Relaxed crystal structures

Sr2HgSn (Fm-3m), relaxed in HSE06:
{"group": "Fm-3m", "cell": {"a": 8.095}, "sites": [["Sr", "8c", 0.25, 0.25, 0.25], ["Hg", "4b", 0.5, 0.5, 0.5], ["Sn", "4a", 0, 0, 0]]}

Na2HgSnTe4 (I-42m), relaxed in HSE06:
{"group": "I-42m", "cell": {"a": 8.351, "c": 7.245}, "sites": [["Na", "4c", 0, 0.5, 0], ["Hg", "2a", 0, 0, 0], ["Sn", "2b", 0, 0, 0.5], ["Te", "8i", 0.1835, 0.1835, 0.2633]]}

Sr2HgSnTe4 (P4/mmm), relaxed in HSE06:
{"group": "P4/mmm", "cell": {"a": 4.565, "c": 13.121}, "sites": [["Hg", "1a", 0, 0, 0], ["Sn", "1b", 0, 0, 0.5], ["Sr", "2h", 0.5, 0.5, 0.2483], ["Te", "1c", 0.5, 0.5, 0], ["Te", "1d", 0.5, 0.5, 0.5], ["Te", "2g", 0, 0, 0.2575]]}

Sc2PtHgSn2 (R3m), relaxed in HSE06:
{"group": "R3m", "cell": {"a": 4.584, "c": 22.562}, "sites": [["Sn", "3a", 0, 0, 0], ["Pt", "3a", 0, 0, 0.121], ["Sc", "3a", 0, 0, 0.2377], ["Sn", "3a", 0, 0, 0.4891], ["Hg", "3a", 0, 0, 0.6186], ["Sc", "3a", 0, 0, 0.7506]]}

Sc2PdHgSn2 (R3m), relaxed in HSE06:
{"group": "R3m", "cell": {"a": 4.582, "c": 22.559}, "sites": [["Sn", "3a", 0, 0, 0], ["Pd", "3a", 0, 0, 0.1202], ["Sc", "3a", 0, 0, 0.237], ["Sn", "3a", 0, 0, 0.4897], ["Hg", "3a", 0, 0, 0.6188], ["Sc", "3a", 0, 0, 0.7511]]}

Lu2PtHgSn2 (R3m), relaxed in HSE06:
{"group": "R3m", "cell": {"a": 4.693, "c": 23.104}, "sites": [["Sn", "3a", 0, 0, 0], ["Pt", "3a", 0, 0, 0.1204], ["Lu", "3a", 0, 0, 0.2381], ["Sn", "3a", 0, 0, 0.4892], ["Hg", "3a", 0, 0, 0.6191], ["Lu", "3a", 0, 0, 0.75]]}

Sc2PtHgSn2 (P-4m2), relaxed in HSE06:
{"group": "P-4m2", "cell": {"a": 4.554, "c": 6.587}, "sites": [["Pt", "1a", 0, 0, 0], ["Hg", "1c", 0.5, 0.5, 0.5], ["Sn", "2g", 0, 0.5, 0.2362], ["Sc", "2g", 0, 0.5, 0.7682]]}
